Relaxed structures from a DFT study of Ge on Ga's site at the antiphase boundary on (110) in GaSb (F-43m)

They can include metastable forms, forms that only their symmetry keeps from distorting, and reference structures, such as a clean host or a free molecule. Many lattices were held, and may come from another functional. Learned potentials proposed many of the starting structures, and made any amorphous part.

A periodic cell with the fault and a point defect at one site (63 Ga, 1 Ge and 64 Sb atoms, charge +1), relaxed in r2SCAN:
128
Lattice="8.673 -6.1327 0 8.673 6.1327 0 0 0 34.7238" pbc="T T T"
Ga 6.505 -3.016 1.049
Ga 10.843 -3.016 1.049
Sb 4.341 -1.481 1.057
Sb 8.674 -1.486 1.056
Sb 13.007 -1.481 1.057
Ga 6.501 3.119 1.056
Ga 10.847 3.119 1.056
Sb 8.674 4.645 1.069
Ga 8.674 -6.067 3.219
Sb 6.496 -4.56 3.221
Sb 10.852 -4.56 3.221
Ga 4.352 0.041 3.225
Ga 8.674 0.048 3.215
Ga 12.996 0.042 3.225
Sb 6.513 1.589 3.231
Sb 10.834 1.589 3.232
Ga 6.531 -3 5.354
Ga 10.816 -3 5.354
Sb 4.352 -1.479 5.409
Sb 8.674 -1.454 5.405
Sb 12.995 -1.478 5.409
Ga 6.48 3.124 5.397
Ga 10.867 3.124 5.397
Sb 8.673 4.653 5.405
Sb 2.185 1.501 7.493
Sb 6.498 1.492 7.496
Sb 10.848 1.492 7.496
Sb 15.163 1.5 7.493
Ga 4.348 -0.097 7.681
Ga 8.674 -0.065 7.68
Ga 12.999 -0.097 7.681
Ge 8.673 6.076 7.676
Ga 4.348 -1.481 9.668
Ga 8.674 -1.468 9.661
Ga 12.999 -1.481 9.668
Ga 8.673 4.625 9.705
Sb 6.519 -3.041 9.847
Sb 10.828 -3.041 9.847
Sb 6.491 3.098 9.826
Sb 10.855 3.098 9.825
Sb 4.35 -0.064 11.922
Sb 8.673 -0.068 11.927
Sb 12.997 -0.064 11.922
Sb 8.673 6.086 11.924
Ga 2.182 1.461 11.959
Ga 6.517 1.47 11.958
Ga 10.83 1.47 11.957
Ga 15.164 1.461 11.959
Sb 6.505 -3.112 14.103
Sb 10.842 -3.112 14.103
Ga 4.341 -1.574 14.11
Ga 8.673 -1.581 14.111
Ga 13.005 -1.574 14.109
Sb 6.502 3.025 14.101
Sb 10.845 3.025 14.101
Ga 8.673 4.548 14.102
Sb 4.338 -0.046 16.273
Sb 8.673 -0.047 16.271
Sb 13.009 -0.046 16.273
Ga 2.169 1.483 16.274
Ga 6.505 1.485 16.273
Ga 10.841 1.485 16.273
Ga 15.177 1.483 16.274
Sb 8.673 6.086 16.263
Sb 6.506 -3.114 18.435
Sb 10.841 -3.114 18.435
Ga 4.338 -1.584 18.442
Ga 8.673 -1.583 18.442
Ga 13.009 -1.584 18.442
Sb 6.505 3.019 18.434
Sb 10.842 3.019 18.434
Ga 8.673 4.549 18.435
Sb 4.337 -0.046 20.604
Sb 8.674 -0.046 20.604
Sb 13.01 -0.046 20.604
Ga 2.169 1.485 20.604
Ga 6.505 1.485 20.604
Ga 10.842 1.485 20.604
Ga 15.178 1.485 20.605
Sb 8.674 6.086 20.6
Sb 6.506 -3.132 22.779
Sb 10.842 -3.132 22.779
Ga 4.337 -1.607 22.756
Ga 8.674 -1.607 22.756
Ga 13.01 -1.607 22.756
Sb 6.505 3.001 22.778
Sb 10.842 3.001 22.778
Ga 8.674 4.526 22.754
Sb 8.674 -6.097 24.858
Sb 4.337 0.036 24.858
Sb 8.674 0.036 24.858
Sb 13.01 0.036 24.858
Ga 6.505 -4.547 25.042
Ga 10.842 -4.547 25.042
Ga 6.506 1.586 25.042
Ga 10.842 1.586 25.042
Ga 6.506 -3.116 27.008
Ga 10.842 -3.116 27.008
Ga 6.505 3.017 27.009
Ga 10.842 3.017 27.009
Sb 4.338 -1.566 27.194
Sb 8.674 -1.566 27.194
Sb 13.01 -1.566 27.194
Sb 8.674 4.567 27.195
Ga 8.674 -6.057 29.298
Sb 6.506 -4.531 29.273
Sb 10.842 -4.531 29.273
Ga 4.338 0.077 29.295
Ga 8.674 0.077 29.295
Ga 13.01 0.077 29.295
Sb 6.506 1.602 29.274
Sb 10.842 1.602 29.274
Ga 6.506 -3.016 31.445
Ga 10.841 -3.016 31.445
Sb 4.338 -1.484 31.448
Sb 8.674 -1.483 31.447
Sb 13.01 -1.484 31.448
Ga 6.506 3.118 31.447
Ga 10.842 3.118 31.447
Sb 8.674 4.649 31.454
Ga 8.674 -6.08 33.618
Sb 6.505 -4.551 33.615
Sb 10.843 -4.551 33.615
Ga 4.339 0.053 33.609
Ga 8.674 0.053 33.61
Ga 13.009 0.053 33.609
Sb 6.506 1.585 33.619
Sb 10.842 1.585 33.619

A periodic cell with the fault and a point defect at one site (63 Ga, 1 Ge and 64 Sb atoms, charge +1), relaxed in r2SCAN:
128
Lattice="8.673 -6.1327 0 8.673 6.1327 0 0 0 34.7238" pbc="T T T"
Ga 10.842 -2.995 1.044
Sb 8.664 -1.489 1.048
Sb 13.02 -1.489 1.048
Ga 6.491 -3.021 1.057
Sb 4.328 -1.476 1.059
Ga 6.518 3.111 1.057
Ga 10.841 3.115 1.05
Sb 8.681 4.657 1.058
Ga 8.648 -6.101 3.241
Sb 6.492 -4.563 3.23
Sb 10.841 -4.564 3.216
Ga 4.361 0.032 3.241
Ga 8.695 0.039 3.202
Ga 12.988 0.039 3.202
Sb 6.518 1.569 3.23
Sb 10.842 1.59 3.229
Ga 6.497 -3.032 5.388
Ge 10.842 -3.011 5.395
Sb 4.344 -1.474 5.416
Sb 8.661 -1.46 5.413
Sb 13.024 -1.459 5.414
Ga 6.513 3.099 5.388
Ga 10.841 3.13 5.391
Sb 8.665 4.659 5.415
Sb 2.168 1.478 7.518
Sb 6.52 1.492 7.503
Sb 10.842 1.51 7.504
Sb 15.164 1.494 7.503
Ga 4.366 -0.068 7.679
Ga 8.696 -0.06 7.712
Ga 12.988 -0.059 7.714
Ga 8.643 6.065 7.678
Ga 4.321 -1.469 9.674
Ga 8.663 -1.486 9.675
Ga 13.02 -1.485 9.676
Ga 8.687 4.664 9.673
Sb 6.49 -3.03 9.838
Sb 10.842 -3.023 9.844
Sb 6.519 3.102 9.838
Sb 10.841 3.099 9.849
Sb 4.341 -0.059 11.929
Sb 8.673 -0.066 11.929
Sb 13.011 -0.066 11.929
Sb 8.668 6.073 11.929
Ga 2.168 1.455 11.956
Ga 6.51 1.467 11.956
Ga 10.842 1.458 11.959
Ga 15.173 1.467 11.956
Sb 6.504 -3.11 14.102
Sb 10.842 -3.109 14.096
Ga 4.337 -1.579 14.11
Ga 8.672 -1.58 14.11
Ga 13.012 -1.579 14.111
Sb 6.506 3.022 14.102
Sb 10.842 3.023 14.1
Ga 8.673 4.553 14.11
Sb 4.337 -0.047 16.271
Sb 8.675 -0.047 16.272
Sb 13.01 -0.047 16.272
Ga 2.169 1.483 16.268
Ga 6.506 1.483 16.272
Ga 10.843 1.485 16.271
Ga 15.179 1.483 16.272
Sb 8.674 6.086 16.271
Sb 6.506 -3.113 18.433
Sb 10.843 -3.114 18.431
Ga 4.338 -1.583 18.44
Ga 8.675 -1.583 18.439
Ga 13.011 -1.583 18.44
Sb 6.506 3.019 18.433
Sb 10.843 3.019 18.433
Ga 8.675 4.549 18.439
Sb 4.338 -0.045 20.603
Sb 8.675 -0.045 20.602
Sb 13.011 -0.045 20.603
Ga 2.17 1.486 20.601
Ga 6.507 1.486 20.601
Ga 10.843 1.486 20.602
Ga 15.179 1.486 20.601
Sb 8.675 6.088 20.602
Sb 6.507 -3.131 22.776
Sb 10.843 -3.131 22.777
Ga 4.338 -1.606 22.753
Ga 8.675 -1.606 22.752
Ga 13.011 -1.606 22.753
Sb 6.507 3.002 22.776
Sb 10.843 3.002 22.776
Ga 8.675 4.527 22.752
Sb 8.675 -6.095 24.856
Sb 4.338 0.037 24.856
Sb 8.675 0.037 24.855
Sb 13.011 0.038 24.855
Ga 6.506 -4.545 25.038
Ga 10.843 -4.546 25.04
Ga 6.507 1.587 25.038
Ga 10.843 1.588 25.038
Ga 6.506 -3.115 27.005
Ga 10.843 -3.115 27.007
Ga 6.506 3.018 27.005
Ga 10.843 3.018 27.004
Sb 4.338 -1.564 27.191
Sb 8.675 -1.564 27.19
Sb 13.011 -1.564 27.19
Sb 8.674 4.568 27.191
Ga 8.674 -6.055 29.292
Sb 6.505 -4.53 29.27
Sb 10.842 -4.53 29.275
Ga 4.337 0.077 29.292
Ga 8.675 0.078 29.289
Ga 13.01 0.078 29.289
Sb 6.506 1.602 29.27
Sb 10.842 1.604 29.27
Ga 6.504 -3.014 31.441
Ga 10.842 -3.015 31.448
Sb 4.337 -1.483 31.446
Sb 8.673 -1.484 31.443
Sb 13.01 -1.484 31.442
Ga 6.506 3.118 31.441
Ga 10.842 3.117 31.443
Sb 8.673 4.65 31.446
Ga 8.669 -6.079 33.607
Sb 10.841 -4.554 33.623
Sb 6.502 -4.546 33.615
Ga 4.34 0.054 33.607
Ga 8.672 0.052 33.601
Ga 13.011 0.052 33.6
Sb 6.508 1.586 33.615
Sb 10.842 1.582 33.615

A periodic cell with the fault and a point defect at one site (63 Ga, 1 Ge and 64 Sb atoms, charge +1), relaxed in r2SCAN:
128
Lattice="8.673 -6.1327 0 8.673 6.1327 0 0 0 34.7238" pbc="T T T"
Ga 6.526 -3.027 1.038
Ga 10.821 -3.027 1.038
Sb 8.674 4.631 1.042
Sb 4.35 -1.497 1.058
Sb 8.673 -1.478 1.057
Sb 12.997 -1.497 1.058
Ga 6.48 3.097 1.075
Ga 10.867 3.097 1.075
Ge 8.674 -6.102 3.235
Sb 6.49 -4.549 3.239
Sb 10.857 -4.549 3.239
Ga 4.346 0.002 3.236
Ga 8.674 0.033 3.235
Ga 13.001 0.002 3.236
Sb 6.499 1.569 3.239
Sb 10.849 1.569 3.239
Ga 6.528 -3.002 5.425
Ga 10.819 -3.001 5.425
Sb 4.351 -1.477 5.424
Sb 8.673 -1.456 5.425
Sb 12.996 -1.477 5.424
Ga 6.479 3.124 5.385
Ga 10.867 3.124 5.384
Sb 8.673 4.651 5.438
Sb 2.178 1.496 7.515
Sb 6.515 1.509 7.505
Sb 10.832 1.51 7.505
Sb 15.169 1.496 7.515
Ga 4.351 -0.055 7.695
Ga 8.674 -0.052 7.702
Ga 12.996 -0.055 7.695
Ga 8.673 6.1 7.704
Ga 4.343 -1.474 9.67
Ga 8.674 -1.477 9.67
Ga 13.005 -1.474 9.67
Ga 8.674 4.643 9.66
Sb 6.506 -3.029 9.849
Sb 10.841 -3.029 9.849
Sb 6.5 3.106 9.844
Sb 10.847 3.106 9.844
Sb 4.338 -0.061 11.927
Sb 8.674 -0.062 11.926
Sb 13.01 -0.061 11.927
Sb 8.674 6.07 11.915
Ga 2.169 1.462 11.956
Ga 6.506 1.464 11.955
Ga 10.842 1.464 11.955
Ga 15.179 1.462 11.956
Sb 6.507 -3.11 14.1
Sb 10.841 -3.11 14.1
Ga 4.338 -1.579 14.106
Ga 8.674 -1.577 14.107
Ga 13.01 -1.579 14.106
Sb 6.506 3.024 14.099
Sb 10.842 3.024 14.099
Ga 8.674 4.555 14.099
Sb 4.338 -0.046 16.269
Sb 8.674 -0.045 16.269
Sb 13.01 -0.046 16.269
Ga 2.169 1.484 16.268
Ga 6.506 1.485 16.268
Ga 10.842 1.485 16.268
Ga 15.179 1.484 16.268
Sb 8.674 6.087 16.264
Sb 6.506 -3.113 18.431
Sb 10.842 -3.112 18.43
Ga 4.338 -1.582 18.436
Ga 8.674 -1.582 18.436
Ga 13.01 -1.582 18.436
Sb 6.506 3.021 18.43
Sb 10.843 3.021 18.43
Ga 8.674 4.551 18.433
Sb 4.338 -0.044 20.6
Sb 8.674 -0.044 20.6
Sb 13.01 -0.044 20.6
Ga 2.17 1.487 20.597
Ga 6.506 1.487 20.597
Ga 10.843 1.487 20.597
Ga 15.179 1.487 20.597
Sb 8.674 6.089 20.599
Ga 4.338 -1.605 22.749
Ga 8.674 -1.604 22.748
Ga 13.01 -1.605 22.749
Ga 8.674 4.528 22.749
Sb 6.506 -3.13 22.773
Sb 10.842 -3.13 22.773
Sb 6.506 3.004 22.774
Sb 10.843 3.004 22.774
Sb 8.674 -6.095 24.855
Sb 4.338 0.039 24.853
Sb 8.674 0.039 24.852
Sb 13.01 0.038 24.853
Ga 6.506 -4.545 25.033
Ga 10.842 -4.545 25.033
Ga 6.506 1.588 25.034
Ga 10.842 1.588 25.034
Ga 6.507 -3.115 26.999
Ga 10.841 -3.115 26.999
Ga 6.506 3.018 27.001
Ga 10.842 3.018 27.001
Sb 4.338 -1.565 27.188
Sb 8.674 -1.563 27.188
Sb 13.01 -1.565 27.188
Sb 8.674 4.567 27.192
Ga 8.674 -6.057 29.294
Sb 6.506 -4.532 29.265
Sb 10.842 -4.532 29.265
Ga 4.338 0.077 29.287
Ga 8.674 0.077 29.288
Ga 13.009 0.077 29.286
Sb 6.506 1.603 29.269
Sb 10.842 1.603 29.268
Ga 6.505 -3.018 31.434
Ga 10.842 -3.018 31.434
Sb 4.341 -1.483 31.443
Sb 8.674 -1.487 31.442
Sb 13.007 -1.483 31.443
Ga 6.501 3.116 31.441
Ga 10.846 3.116 31.441
Sb 8.674 4.642 31.451
Ga 8.674 -6.063 33.597
Sb 6.495 -4.557 33.608
Sb 10.852 -4.557 33.608
Ga 4.35 0.043 33.609
Ga 8.674 0.047 33.603
Ga 12.998 0.043 33.609
Sb 6.513 1.588 33.617
Sb 10.834 1.588 33.617

A periodic cell with the fault and a point defect at one site (63 Ga, 1 Ge and 64 Sb atoms, charge +1), relaxed in r2SCAN:
128
Lattice="8.673 -6.1327 0 8.673 6.1327 0 0 0 34.7238" pbc="T T T"
Ga 6.499 -3.062 1.07
Ge 10.843 -3.031 1.069
Sb 4.346 -1.497 1.066
Sb 8.66 -1.48 1.066
Sb 13.028 -1.479 1.066
Ga 6.515 3.069 1.071
Ga 10.843 3.1 1.071
Sb 8.668 4.636 1.066
Ga 8.649 -6.104 3.23
Sb 6.493 -4.564 3.247
Ga 4.363 0.028 3.23
Sb 6.519 1.567 3.247
Sb 10.843 1.588 3.249
Sb 10.842 -4.569 3.259
Ga 8.697 0.037 3.27
Ga 12.989 0.037 3.271
Ga 6.493 -2.996 5.403
Ga 10.843 -2.976 5.416
Sb 4.329 -1.457 5.425
Sb 8.666 -1.472 5.435
Sb 13.019 -1.471 5.436
Ga 6.518 3.136 5.403
Ga 10.842 3.139 5.41
Sb 8.682 4.675 5.425
Sb 2.168 1.496 7.503
Sb 6.509 1.506 7.508
Sb 10.842 1.503 7.508
Sb 15.175 1.507 7.508
Ga 4.342 -0.047 7.697
Ga 8.674 -0.047 7.703
Ga 13.011 -0.047 7.704
Ga 8.668 6.085 7.697
Ga 4.337 -1.475 9.666
Ga 8.673 -1.476 9.669
Ga 13.011 -1.476 9.669
Ga 8.673 4.658 9.666
Sb 6.505 -3.025 9.845
Sb 10.842 -3.026 9.837
Sb 6.506 3.107 9.844
Sb 10.842 3.108 9.843
Sb 4.337 -0.06 11.924
Sb 8.674 -0.06 11.925
Sb 13.009 -0.06 11.926
Ga 2.168 1.464 11.948
Sb 8.673 6.073 11.924
Ga 6.506 1.464 11.952
Ga 10.842 1.466 11.952
Ga 15.178 1.464 11.952
Sb 6.505 -3.108 14.098
Sb 10.842 -3.108 14.096
Ga 4.337 -1.577 14.102
Ga 8.674 -1.577 14.102
Ga 13.01 -1.577 14.103
Sb 6.505 3.024 14.098
Sb 10.841 3.025 14.098
Ga 8.673 4.556 14.102
Sb 4.337 -0.045 16.267
Sb 8.673 -0.045 16.267
Sb 13.01 -0.045 16.267
Ga 2.168 1.485 16.263
Ga 6.505 1.485 16.264
Ga 10.842 1.485 16.264
Ga 15.178 1.485 16.264
Sb 8.673 6.088 16.267
Sb 6.505 -3.112 18.428
Sb 10.841 -3.113 18.429
Ga 4.337 -1.582 18.432
Ga 8.673 -1.582 18.432
Ga 13.01 -1.582 18.432
Sb 6.505 3.02 18.428
Sb 10.841 3.021 18.428
Ga 8.673 4.551 18.431
Sb 4.337 -0.044 20.598
Sb 8.673 -0.044 20.597
Sb 13.01 -0.044 20.597
Ga 2.168 1.487 20.595
Ga 6.505 1.487 20.594
Ga 10.841 1.487 20.593
Ga 15.178 1.487 20.594
Sb 8.673 6.089 20.597
Ga 4.337 -1.605 22.745
Ga 8.674 -1.604 22.744
Ga 13.009 -1.605 22.744
Ga 8.673 4.529 22.744
Sb 6.505 -3.129 22.771
Sb 10.841 -3.13 22.774
Sb 6.505 3.004 22.771
Sb 10.841 3.004 22.77
Sb 8.674 0.04 24.849
Sb 13.009 0.04 24.849
Sb 8.673 -6.094 24.851
Sb 4.337 0.039 24.851
Ga 6.505 -4.544 25.029
Ga 10.841 -4.546 25.035
Ga 6.505 1.589 25.029
Ga 10.842 1.59 25.029
Ga 6.504 -3.113 26.995
Ga 10.842 -3.115 27.003
Ga 6.506 3.019 26.995
Ga 10.842 3.019 26.996
Sb 4.337 -1.562 27.187
Sb 8.673 -1.564 27.183
Sb 13.01 -1.564 27.184
Sb 8.673 4.57 27.187
Ga 8.67 -6.056 29.286
Sb 6.503 -4.527 29.265
Sb 10.842 -4.536 29.274
Ga 4.342 0.077 29.286
Ga 8.673 0.077 29.279
Ga 13.011 0.077 29.278
Sb 6.509 1.605 29.265
Sb 10.842 1.601 29.265
Ga 6.494 -3.024 31.443
Ga 10.844 -2.996 31.43
Sb 4.331 -1.479 31.445
Sb 8.665 -1.49 31.435
Sb 13.022 -1.489 31.434
Ga 6.519 3.108 31.443
Ga 10.843 3.112 31.436
Sb 8.682 4.654 31.445
Ga 8.651 -6.102 33.627
Sb 6.496 -4.563 33.617
Sb 10.843 -4.565 33.601
Ga 4.363 0.031 33.628
Ga 8.696 0.041 33.588
Ga 12.99 0.041 33.588
Sb 6.519 1.57 33.617
Sb 10.843 1.59 33.616
